Relaxed structures from a DFT study of Sn on Pt's site at the coherent twin boundary on (111) in Pt (Fm-3m)

They can include metastable forms and reference structures, such as a clean host or a free molecule. Learned potentials proposed many of the starting structures, and made any amorphous part.

A guest at one site (Pt191Sn), relaxed in r2SCAN:
192
Lattice="8.3613 -4.8274 0 0 9.6548 0 0 0 36.4897" pbc="T T T"
Pt 5.574 -3.218 2.229
Pt 1.397 -0.805 2.233
Pt 4.177 -0.805 2.233
Pt 6.959 -0.8 2.223
Pt 0.001 1.612 2.233
Pt 2.787 1.609 2.241
Pt 5.573 1.612 2.233
Pt 1.391 4.02 2.233
Pt 4.183 4.02 2.233
Pt 6.976 4.028 2.223
Pt 0 6.437 2.229
Pt 2.787 6.427 2.223
Pt 6.969 -4.021 4.503
Pt 5.572 -1.609 4.503
Pt 8.352 -1.603 4.494
Pt 1.394 0.805 4.514
Pt 4.181 0.805 4.514
Pt 6.966 0.807 4.503
Pt 2.787 3.218 4.514
Pt 5.584 3.224 4.494
Pt 1.392 5.63 4.503
Pt 4.182 5.63 4.503
Pt 0.003 8.046 4.503
Pt 2.787 8.034 4.494
Pt 4.183 -2.409 6.777
Pt 6.971 -2.418 6.777
Pt 2.787 -0.004 6.786
Pt 5.585 -0.006 6.777
Pt 1.39 2.416 6.786
Pt 4.184 2.416 6.786
Pt 6.965 2.41 6.777
Pt 0.005 4.827 6.777
Pt 2.787 4.84 6.777
Pt 5.569 4.827 6.777
Pt 8.35 4.821 6.777
Pt 1.392 7.246 6.777
Pt 5.574 -3.218 9.085
Pt 8.352 -3.225 9.085
Pt 4.191 -0.809 9.085
Pt 6.977 -0.81 9.085
Sn 2.787 1.609 9.085
Pt 5.584 1.602 9.085
Pt 1.395 4.034 9.085
Pt 4.179 4.034 9.085
Pt 6.959 4.018 9.085
Pt 0 6.437 9.085
Pt 2.787 6.447 9.085
Pt 1.383 8.845 9.085
Pt 4.183 -2.409 11.394
Pt 6.971 -2.418 11.394
Pt 2.787 -0.004 11.385
Pt 5.585 -0.006 11.393
Pt 1.39 2.416 11.385
Pt 4.184 2.416 11.385
Pt 6.965 2.41 11.394
Pt 0.005 4.827 11.394
Pt 2.787 4.84 11.393
Pt 5.569 4.827 11.394
Pt 8.35 4.821 11.393
Pt 1.392 7.246 11.394
Pt 6.969 -4.021 13.667
Pt 5.572 -1.609 13.667
Pt 8.352 -1.603 13.677
Pt 1.394 0.805 13.656
Pt 4.181 0.805 13.656
Pt 6.966 0.807 13.667
Pt 2.787 3.218 13.656
Pt 5.584 3.224 13.677
Pt 1.392 5.63 13.667
Pt 4.182 5.63 13.667
Pt 0.003 8.046 13.667
Pt 2.787 8.034 13.677
Pt 5.574 -3.218 15.941
Pt 1.397 -0.805 15.938
Pt 4.177 -0.805 15.938
Pt 6.959 -0.8 15.948
Pt 0.001 1.612 15.938
Pt 2.787 1.609 15.93
Pt 5.573 1.612 15.938
Pt 1.391 4.02 15.938
Pt 4.183 4.02 15.938
Pt 6.976 4.028 15.948
Pt 0 6.437 15.941
Pt 2.787 6.427 15.948
Pt 4.181 -2.413 18.216
Pt 6.968 -2.414 18.216
Pt 0.001 0.001 18.214
Pt 2.787 0 18.211
Pt 5.573 0.001 18.214
Pt 1.394 2.413 18.211
Pt 4.18 2.413 18.211
Pt 6.968 2.413 18.216
Pt 0 4.827 18.216
Pt 2.787 4.826 18.214
Pt 5.574 4.827 18.216
Pt 1.393 7.241 18.216
Pt 6.967 -4.023 20.489
Pt 2.787 -1.609 20.488
Pt 5.575 -1.609 20.489
Pt 1.393 0.804 20.485
Pt 4.181 0.804 20.485
Pt 6.968 0.804 20.489
Pt 0 3.218 20.488
Pt 2.787 3.219 20.485
Pt 5.574 3.218 20.488
Pt 1.394 5.632 20.489
Pt 4.181 5.632 20.489
Pt 0 8.046 20.489
Pt 5.574 -3.218 22.763
Pt 1.393 -0.804 22.76
Pt 4.181 -0.804 22.76
Pt 6.968 -0.805 22.762
Pt 0.001 1.609 22.76
Pt 2.787 1.609 22.758
Pt 5.574 1.609 22.76
Pt 1.394 4.023 22.76
Pt 4.18 4.023 22.76
Pt 6.967 4.023 22.762
Pt 0 6.437 22.763
Pt 2.787 6.437 22.762
Pt 4.181 -2.413 25.031
Pt 6.968 -2.414 25.031
Pt 0 0 25.03
Pt 2.787 0 25.029
Pt 5.574 0 25.03
Pt 1.394 2.414 25.029
Pt 4.18 2.414 25.029
Pt 6.967 2.413 25.031
Pt 0 4.827 25.031
Pt 2.787 4.827 25.03
Pt 5.574 4.827 25.031
Pt 1.393 7.242 25.031
Pt 6.968 -4.023 27.33
Pt 2.787 -1.609 27.33
Pt 5.574 -1.609 27.33
Pt 1.394 0.805 27.33
Pt 4.181 0.805 27.33
Pt 6.968 0.805 27.33
Pt 0 3.218 27.33
Pt 2.787 3.218 27.33
Pt 5.574 3.218 27.33
Pt 1.393 5.632 27.33
Pt 4.181 5.632 27.33
Pt 0 8.046 27.33
Pt 4.181 -2.413 29.63
Pt 6.968 -2.414 29.63
Pt 0 0 29.63
Pt 2.787 0 29.631
Pt 5.574 0 29.63
Pt 1.394 2.414 29.631
Pt 4.18 2.414 29.631
Pt 6.967 2.413 29.63
Pt 0 4.827 29.63
Pt 2.787 4.827 29.63
Pt 5.574 4.827 29.63
Pt 1.393 7.242 29.63
Pt 5.574 -3.218 31.898
Pt 1.393 -0.804 31.9
Pt 4.181 -0.804 31.9
Pt 6.968 -0.805 31.899
Pt 0.001 1.609 31.9
Pt 2.787 1.609 31.903
Pt 5.574 1.609 31.9
Pt 1.394 4.023 31.9
Pt 4.18 4.023 31.9
Pt 6.967 4.023 31.899
Pt 0 6.437 31.898
Pt 2.787 6.437 31.899
Pt 6.967 -4.023 34.171
Pt 2.787 -1.609 34.172
Pt 5.575 -1.609 34.171
Pt 1.393 0.804 34.176
Pt 4.181 0.804 34.176
Pt 6.968 0.804 34.171
Pt 0 3.218 34.172
Pt 2.787 3.219 34.176
Pt 5.574 3.218 34.172
Pt 1.394 5.632 34.171
Pt 4.181 5.632 34.171
Pt 0 8.046 34.171
Pt 4.181 -2.413 36.445
Pt 6.968 -2.414 36.445
Pt 0.001 0.001 36.447
Pt 2.787 0 36.45
Pt 5.573 0.001 36.447
Pt 1.394 2.413 36.45
Pt 4.18 2.413 36.45
Pt 6.968 2.413 36.445
Pt 0 4.827 36.445
Pt 2.787 4.826 36.447
Pt 5.574 4.827 36.445
Pt 1.393 7.241 36.445

A guest at one site (Pt191Sn), relaxed in r2SCAN:
192
Lattice="8.3613 -4.8274 0 0 9.6548 0 0 0 36.4897" pbc="T T T"
Pt 5.564 -3.212 2.219
Pt 1.394 -0.805 2.24
Pt 4.18 -0.803 2.226
Pt 6.966 -0.806 2.226
Pt 0 1.61 2.24
Pt 2.798 1.615 2.219
Pt 5.576 1.609 2.226
Pt 1.395 4.021 2.226
Pt 4.181 4.025 2.226
Pt 6.967 4.022 2.24
Pt 0 6.424 2.219
Pt 2.785 6.436 2.226
Pt 6.969 -4.023 4.513
Pt 2.8 -1.617 4.504
Pt 5.583 -1.611 4.504
Pt 1.392 0.804 4.513
Pt 4.174 0.798 4.504
Pt 6.965 0.814 4.504
Pt 0 3.233 4.504
Pt 2.778 3.216 4.504
Pt 5.561 3.211 4.504
Pt 1.396 5.641 4.504
Pt 4.187 5.625 4.504
Pt 0 8.047 4.513
Pt 4.185 -2.416 6.778
Pt 6.968 -2.409 6.784
Sn 0 0 6.829
Pt 2.792 -0.002 6.784
Pt 5.574 0 6.775
Pt 1.394 2.419 6.784
Pt 4.176 2.411 6.778
Pt 6.963 2.411 6.784
Pt 0 4.833 6.778
Pt 2.787 4.827 6.775
Pt 5.57 4.825 6.784
Pt 1.398 7.238 6.784
Pt 5.571 -3.217 9.094
Pt 1.416 -0.818 9.105
Pt 4.187 -0.805 9.086
Pt 6.965 -0.799 9.086
Pt 0 1.635 9.105
Pt 2.79 1.611 9.094
Pt 5.571 1.604 9.086
Pt 1.397 4.029 9.086
Pt 4.174 4.023 9.086
Pt 6.945 4.01 9.105
Pt 0 6.433 9.094
Pt 2.791 6.431 9.086
Pt 4.171 -2.408 11.393
Pt 6.96 -2.416 11.402
Pt 0 0 11.398
Pt 2.789 0.008 11.402
Pt 5.574 0 11.394
Pt 1.401 2.411 11.402
Pt 4.19 2.419 11.393
Pt 6.974 2.408 11.402
Pt 0 4.817 11.393
Pt 2.787 4.827 11.394
Pt 5.573 4.835 11.402
Pt 1.388 7.236 11.402
Pt 6.966 -4.022 13.67
Pt 2.784 -1.608 13.666
Pt 5.569 -1.608 13.669
Pt 1.395 0.805 13.67
Pt 4.184 0.808 13.669
Pt 6.969 0.8 13.669
Pt 0 3.215 13.666
Pt 2.792 3.22 13.669
Pt 5.577 3.22 13.666
Pt 1.392 5.627 13.669
Pt 4.177 5.636 13.669
Pt 0 8.044 13.67
Pt 5.573 -3.217 15.942
Pt 1.393 -0.805 15.94
Pt 4.18 -0.804 15.94
Pt 6.967 -0.806 15.94
Pt 0 1.609 15.94
Pt 2.789 1.61 15.942
Pt 5.575 1.61 15.94
Pt 1.394 4.022 15.94
Pt 4.182 4.024 15.94
Pt 6.968 4.023 15.94
Pt 0 6.435 15.942
Pt 2.786 6.437 15.94
Pt 4.181 -2.414 18.215
Pt 6.968 -2.414 18.214
Pt 0 0 18.213
Pt 2.787 0 18.214
Pt 5.574 0 18.215
Pt 1.393 2.414 18.214
Pt 4.181 2.414 18.215
Pt 6.968 2.414 18.214
Pt 0 4.827 18.215
Pt 2.787 4.827 18.215
Pt 5.574 4.827 18.214
Pt 1.394 7.241 18.214
Pt 6.968 -4.023 20.488
Pt 2.787 -1.609 20.488
Pt 5.574 -1.609 20.488
Pt 1.393 0.804 20.488
Pt 4.18 0.804 20.488
Pt 6.968 0.805 20.488
Pt 0 3.218 20.488
Pt 2.787 3.218 20.488
Pt 5.574 3.218 20.488
Pt 1.394 5.632 20.488
Pt 4.181 5.632 20.488
Pt 0 8.046 20.488
Pt 5.574 -3.218 22.76
Pt 1.393 -0.805 22.76
Pt 4.18 -0.805 22.76
Pt 6.968 -0.805 22.76
Pt 0 1.609 22.76
Pt 2.787 1.609 22.76
Pt 5.574 1.609 22.76
Pt 1.393 4.023 22.76
Pt 4.181 4.023 22.76
Pt 6.968 4.023 22.76
Pt 0 6.437 22.76
Pt 2.787 6.437 22.76
Pt 4.181 -2.414 25.028
Pt 6.968 -2.414 25.029
Pt 0 0 25.03
Pt 2.787 0 25.029
Pt 5.574 0 25.028
Pt 1.393 2.413 25.029
Pt 4.181 2.414 25.028
Pt 6.968 2.414 25.029
Pt 0 4.827 25.028
Pt 2.787 4.827 25.028
Pt 5.575 4.827 25.029
Pt 1.393 7.241 25.029
Pt 6.967 -4.023 27.33
Pt 2.787 -1.609 27.328
Pt 5.574 -1.609 27.327
Pt 1.394 0.805 27.33
Pt 4.181 0.805 27.327
Pt 6.968 0.804 27.327
Pt 0 3.218 27.328
Pt 2.787 3.218 27.327
Pt 5.574 3.218 27.328
Pt 1.394 5.632 27.327
Pt 4.18 5.632 27.327
Pt 0 8.045 27.33
Pt 4.182 -2.414 29.626
Pt 6.969 -2.414 29.628
Pt 0 0 29.631
Pt 2.787 -0.001 29.628
Pt 5.574 0 29.624
Pt 1.393 2.414 29.628
Pt 4.179 2.413 29.626
Pt 6.967 2.415 29.628
Pt 0 4.829 29.626
Pt 2.787 4.827 29.624
Pt 5.575 4.827 29.628
Pt 1.394 7.242 29.628
Pt 5.574 -3.218 31.895
Pt 1.394 -0.805 31.9
Pt 4.181 -0.805 31.894
Pt 6.968 -0.804 31.894
Pt 0 1.61 31.9
Pt 2.787 1.609 31.895
Pt 5.574 1.609 31.894
Pt 1.393 4.023 31.894
Pt 4.18 4.023 31.894
Pt 6.967 4.023 31.9
Pt 0 6.437 31.895
Pt 2.787 6.436 31.894
Pt 6.969 -4.023 34.172
Pt 2.787 -1.609 34.168
Pt 5.575 -1.609 34.165
Pt 1.393 0.804 34.172
Pt 4.18 0.804 34.165
Pt 6.967 0.805 34.165
Pt 0 3.218 34.168
Pt 2.786 3.218 34.165
Pt 5.575 3.219 34.168
Pt 1.394 5.633 34.165
Pt 4.181 5.631 34.165
Pt 0 8.047 34.172
Pt 4.173 -2.409 36.433
Pt 6.966 -2.417 36.444
Pt 2.785 0.003 36.444
Pt 5.574 0 36.44
Pt 1.395 2.411 36.444
Pt 4.189 2.418 36.433
Pt 6.971 2.414 36.444
Pt 0 4.818 36.433
Pt 2.787 4.827 36.44
Pt 5.576 4.83 36.444
Pt 1.39 7.241 36.444
Pt 0 0 36.455

A guest at one site (Pt191Sn), relaxed in r2SCAN:
192
Lattice="8.3613 -4.8274 0 0 9.6548 0 0 0 36.4897" pbc="T T T"
Pt 8.358 -3.217 2.231
Pt 4.193 -0.812 2.23
Pt 6.974 -0.805 2.233
Pt 2.79 1.611 2.231
Pt 5.57 1.604 2.233
Pt 8.359 1.615 2.233
Pt 1.394 4.037 2.23
Pt 4.174 4.022 2.233
Pt 6.956 4.016 2.23
Pt 2.79 6.443 2.233
Pt 5.578 6.431 2.233
Pt 1.394 8.847 2.231
Pt 5.574 -1.609 4.513
Pt 8.359 -1.605 4.513
Sn 1.394 0.805 4.517
Pt 4.185 0.805 4.513
Pt 6.968 0.805 4.513
Pt 2.789 3.222 4.513
Pt 5.575 3.218 4.513
Pt 8.359 3.214 4.513
Pt 1.394 5.632 4.513
Pt 4.181 5.632 4.513
Pt 6.963 5.632 4.513
Pt 2.789 8.042 4.513
Pt 6.956 -2.407 6.793
Pt 2.791 -0.002 6.794
Pt 5.571 0.006 6.791
Pt 8.358 -0.006 6.791
Pt 1.394 2.418 6.794
Pt 4.193 2.421 6.793
Pt 6.974 2.414 6.791
Pt 2.79 4.822 6.791
Pt 5.578 4.833 6.791
Pt 8.358 4.825 6.794
Pt 1.394 7.227 6.793
Pt 4.174 7.241 6.791
Pt 1.394 -0.802 9.085
Pt 4.205 -0.819 9.106
Pt 6.98 -0.806 9.098
Pt 0.002 1.608 9.085
Pt 2.785 1.608 9.085
Pt 5.567 1.599 9.098
Pt 8.356 1.62 9.098
Pt 4.168 4.022 9.098
Pt 6.943 4.009 9.106
Pt 1.394 4.051 9.106
Pt 2.792 6.448 9.098
Pt 5.581 6.426 9.098
Pt 4.183 -2.416 11.403
Pt 6.97 -2.415 11.395
Pt -0.001 0 11.387
Pt 2.788 0 11.387
Pt 5.577 -0.001 11.403
Pt 1.394 2.414 11.387
Pt 4.178 2.412 11.395
Pt 6.966 2.412 11.403
Pt -0.001 4.83 11.403
Pt 2.788 4.83 11.403
Pt 5.571 4.827 11.403
Pt 1.394 7.244 11.395
Pt 6.969 -4.023 13.664
Pt 2.787 -1.608 13.664
Pt 5.576 -1.61 13.669
Pt 1.394 0.805 13.658
Pt 4.179 0.804 13.664
Pt 6.968 0.805 13.669
Pt 0.001 3.217 13.664
Pt 2.786 3.217 13.664
Pt 5.573 3.217 13.669
Pt 1.394 5.634 13.669
Pt 4.181 5.632 13.669
Pt 0 8.047 13.664
Pt 5.574 -3.218 15.939
Pt 1.394 -0.804 15.935
Pt 4.18 -0.804 15.937
Pt 6.968 -0.805 15.939
Pt 0 1.609 15.935
Pt 2.787 1.609 15.935
Pt 5.574 1.609 15.939
Pt 1.394 4.022 15.937
Pt 4.181 4.023 15.939
Pt 6.969 4.023 15.937
Pt 0 6.437 15.939
Pt 2.787 6.437 15.939
Pt 4.181 -2.414 18.212
Pt 6.968 -2.414 18.212
Pt 0 0 18.21
Pt 2.787 0 18.21
Pt 5.574 0 18.212
Pt 1.394 2.413 18.21
Pt 4.18 2.413 18.212
Pt 6.968 2.414 18.212
Pt 0 4.827 18.212
Pt 2.787 4.827 18.212
Pt 5.574 4.827 18.212
Pt 1.394 7.242 18.212
Pt 6.968 -4.023 20.485
Pt 2.787 -1.609 20.485
Pt 5.575 -1.609 20.485
Pt 1.394 0.805 20.485
Pt 4.18 0.804 20.485
Pt 6.968 0.805 20.486
Pt 0 3.218 20.485
Pt 2.787 3.218 20.485
Pt 5.574 3.218 20.485
Pt 1.394 5.632 20.485
Pt 4.181 5.632 20.486
Pt 0 8.046 20.485
Pt 5.575 -3.218 22.758
Pt 1.394 -0.804 22.758
Pt 4.181 -0.805 22.758
Pt 6.968 -0.805 22.758
Pt 0 1.609 22.758
Pt 2.787 1.609 22.758
Pt 5.574 1.609 22.758
Pt 1.394 4.023 22.758
Pt 4.18 4.023 22.758
Pt 6.968 4.023 22.758
Pt 0 6.437 22.758
Pt 2.787 6.437 22.758
Pt 4.181 -2.414 25.027
Pt 6.968 -2.414 25.027
Pt 0 0 25.028
Pt 2.787 0 25.028
Pt 5.574 0 25.027
Pt 1.394 2.414 25.028
Pt 4.18 2.413 25.027
Pt 6.968 2.414 25.027
Pt 0 4.827 25.027
Pt 2.787 4.827 25.027
Pt 5.574 4.827 25.027
Pt 1.394 7.242 25.027
Pt 6.968 -4.023 27.327
Pt 2.787 -1.609 27.327
Pt 5.575 -1.609 27.325
Pt 1.394 0.805 27.329
Pt 4.18 0.804 27.327
Pt 6.968 0.805 27.324
Pt 0 3.218 27.327
Pt 2.787 3.218 27.327
Pt 5.574 3.218 27.325
Pt 1.394 5.633 27.325
Pt 4.181 5.632 27.324
Pt 0 8.046 27.327
Pt 4.181 -2.414 29.624
Pt 6.968 -2.414 29.625
Pt 0 0 29.629
Pt 2.787 0 29.629
Pt 5.574 0 29.624
Pt 1.394 2.414 29.629
Pt 4.181 2.414 29.625
Pt 6.968 2.414 29.624
Pt 0 4.828 29.624
Pt 2.787 4.828 29.624
Pt 5.574 4.827 29.624
Pt 1.394 7.241 29.625
Pt 5.574 -3.219 31.892
Pt 1.394 -0.804 31.897
Pt 4.179 -0.804 31.894
Pt 6.968 -0.804 31.892
Pt 0 1.609 31.897
Pt 2.787 1.609 31.897
Pt 5.574 1.609 31.892
Pt 1.394 4.021 31.894
Pt 4.18 4.023 31.892
Pt 6.969 4.024 31.894
Pt 0 6.437 31.892
Pt 2.787 6.437 31.892
Pt 6.969 -4.02 34.168
Pt 5.566 -1.604 34.159
Pt 8.359 -1.612 34.168
Pt 1.394 0.805 34.176
Pt 4.179 0.808 34.168
Pt 6.968 0.805 34.166
Pt 2.789 3.216 34.168
Pt 5.583 3.223 34.159
Pt 1.394 5.622 34.159
Pt 4.181 5.632 34.166
Pt 0.003 8.045 34.168
Pt 2.784 8.045 34.168
Pt 6.956 -2.407 36.433
Pt 5.573 0.002 36.441
Pt 8.359 -0.002 36.441
Pt 4.193 2.421 36.433
Pt 6.97 2.413 36.441
Pt 2.789 4.826 36.441
Pt 5.575 4.83 36.441
Pt 1.394 7.227 36.433
Pt 4.178 7.24 36.441
Pt 2.788 -0.001 36.451
Pt 1.394 2.415 36.451
Pt 8.36 4.827 36.451

A guest at one site (Pt191Sn), relaxed in r2SCAN:
192
Lattice="8.3613 -4.8274 0 0 9.6548 0 0 0 36.4897" pbc="T T T"
Pt 5.574 -3.218 2.239
Pt 8.357 -3.218 2.239
Pt 4.183 -0.809 2.239
Pt 6.967 -0.804 2.239
Sn 2.787 1.609 2.236
Pt 5.579 1.61 2.239
Pt 1.391 4.027 2.239
Pt 4.183 4.027 2.239
Pt 6.968 4.023 2.239
Pt 0 6.437 2.239
Pt 2.787 6.436 2.239
Pt 1.392 8.846 2.239
Pt 6.972 -4.017 4.519
Pt 5.567 -1.608 4.519
Pt 8.349 -1.602 4.522
Pt 1.391 0.803 4.52
Pt 4.183 0.803 4.52
Pt 6.963 0.81 4.519
Pt 2.787 3.221 4.52
Pt 5.587 3.225 4.522
Pt 1.391 5.625 4.519
Pt 4.183 5.625 4.519
Pt 0.007 8.047 4.519
Pt 2.787 8.031 4.522
Pt 4.182 -2.413 6.795
Pt 6.968 -2.416 6.795
Pt 2.787 -0.002 6.787
Pt 5.585 -0.006 6.804
Pt 1.392 2.415 6.787
Pt 4.182 2.415 6.787
Pt 6.968 2.412 6.795
Pt 0.002 4.828 6.795
Pt 2.787 4.84 6.804
Pt 5.573 4.828 6.795
Pt 8.351 4.821 6.804
Pt 1.392 7.242 6.795
Pt 5.574 -3.218 9.096
Pt 1.389 -0.801 9.094
Pt 4.186 -0.801 9.094
Pt 6.981 -0.812 9.104
Pt 0.001 1.603 9.094
Pt 2.787 1.609 9.085
Pt 5.573 1.603 9.094
Pt 1.399 4.025 9.094
Pt 4.175 4.025 9.094
Pt 6.955 4.015 9.104
Pt 0 6.437 9.096
Pt 2.787 6.451 9.104
Pt 4.182 -2.412 11.396
Pt 6.969 -2.416 11.396
Pt 2.787 0.001 11.39
Pt 5.575 -0.001 11.396
Pt 1.394 2.413 11.39
Pt 4.18 2.413 11.39
Pt 6.967 2.412 11.396
Pt 0.002 4.827 11.396
Pt 2.787 4.828 11.396
Pt 5.572 4.827 11.396
Pt 8.36 4.827 11.396
Pt 1.392 7.243 11.396
Pt 6.968 -4.022 13.664
Pt 2.787 -1.609 13.664
Pt 5.574 -1.609 13.664
Pt 1.394 0.805 13.662
Pt 4.18 0.805 13.662
Pt 6.967 0.805 13.664
Pt 0 3.218 13.664
Pt 2.787 3.217 13.662
Pt 5.574 3.218 13.664
Pt 1.393 5.631 13.664
Pt 4.181 5.631 13.664
Pt 0.001 8.046 13.664
Pt 5.574 -3.218 15.936
Pt 1.394 -0.804 15.936
Pt 4.18 -0.804 15.936
Pt 6.968 -0.804 15.936
Pt 0 1.609 15.936
Pt 2.787 1.609 15.935
Pt 5.574 1.609 15.936
Pt 1.394 4.023 15.936
Pt 4.181 4.023 15.936
Pt 6.968 4.023 15.936
Pt 0 6.437 15.936
Pt 2.787 6.436 15.936
Pt 4.181 -2.414 18.21
Pt 6.968 -2.414 18.21
Pt 0 0 18.209
Pt 2.787 0 18.209
Pt 5.574 0 18.209
Pt 1.394 2.414 18.209
Pt 4.18 2.414 18.209
Pt 6.968 2.414 18.21
Pt 0 4.827 18.21
Pt 2.787 4.827 18.209
Pt 5.574 4.827 18.21
Pt 1.393 7.241 18.21
Pt 6.968 -4.023 20.484
Pt 2.787 -1.609 20.484
Pt 5.574 -1.609 20.484
Pt 1.394 0.805 20.484
Pt 4.181 0.805 20.484
Pt 6.968 0.804 20.484
Pt 0 3.218 20.484
Pt 2.787 3.218 20.484
Pt 5.574 3.218 20.484
Pt 1.394 5.632 20.484
Pt 4.18 5.632 20.484
Pt 0 8.046 20.484
Pt 5.574 -3.218 22.755
Pt 1.394 -0.804 22.756
Pt 4.181 -0.804 22.756
Pt 6.968 -0.805 22.756
Pt 0 1.609 22.756
Pt 2.787 1.609 22.758
Pt 5.574 1.609 22.756
Pt 1.394 4.023 22.756
Pt 4.181 4.023 22.756
Pt 6.968 4.023 22.756
Pt 0 6.437 22.755
Pt 2.787 6.436 22.756
Pt 4.18 -2.414 25.024
Pt 6.968 -2.413 25.024
Pt 0.001 0.001 25.025
Pt 2.787 0 25.027
Pt 5.573 0.001 25.025
Pt 1.394 2.413 25.027
Pt 4.18 2.413 25.027
Pt 6.968 2.414 25.024
Pt 0 4.827 25.024
Pt 2.787 4.826 25.025
Pt 5.575 4.827 25.024
Pt 1.394 7.241 25.024
Pt 6.967 -4.023 27.322
Pt 2.787 -1.609 27.324
Pt 5.574 -1.609 27.322
Pt 1.393 0.804 27.328
Pt 4.181 0.804 27.328
Pt 6.968 0.805 27.322
Pt 0 3.218 27.324
Pt 2.787 3.219 27.328
Pt 5.574 3.218 27.324
Pt 1.393 5.632 27.322
Pt 4.181 5.632 27.322
Pt 0 8.045 27.322
Pt 4.181 -2.413 29.622
Pt 6.968 -2.414 29.622
Pt 0.001 0.001 29.623
Pt 2.787 0 29.626
Pt 5.573 0.001 29.623
Pt 1.394 2.414 29.626
Pt 4.18 2.414 29.626
Pt 6.968 2.413 29.622
Pt 0 4.828 29.622
Pt 2.787 4.826 29.623
Pt 5.574 4.828 29.622
Pt 1.393 7.241 29.622
Pt 5.574 -3.218 31.892
Pt 1.397 -0.805 31.894
Pt 4.177 -0.805 31.894
Pt 6.959 -0.799 31.884
Pt 0.001 1.613 31.894
Pt 2.787 1.609 31.902
Pt 5.573 1.613 31.894
Pt 1.391 4.02 31.894
Pt 4.183 4.02 31.894
Pt 6.977 4.028 31.884
Pt 0 6.437 31.892
Pt 2.787 6.426 31.884
Pt 6.969 -4.02 34.166
Pt 5.571 -1.61 34.166
Pt 8.349 -1.602 34.157
Pt 1.392 0.804 34.174
Pt 4.182 0.804 34.174
Pt 6.967 0.807 34.166
Pt 2.787 3.22 34.174
Pt 5.586 3.225 34.157
Pt 1.392 5.63 34.166
Pt 4.183 5.63 34.166
Pt 0.003 8.045 34.166
Pt 2.787 8.031 34.157
Pt 4.183 -2.408 36.447
Pt 6.971 -2.419 36.447
Pt 2.787 -0.004 36.444
Pt 5.586 -0.007 36.444
Pt 1.39 2.416 36.444
Pt 4.184 2.416 36.444
Pt 6.964 2.408 36.447
Pt 0.007 4.827 36.447
Pt 2.787 4.841 36.444
Pt 5.568 4.827 36.447
Pt 8.349 4.82 36.444
Pt 1.391 7.247 36.447
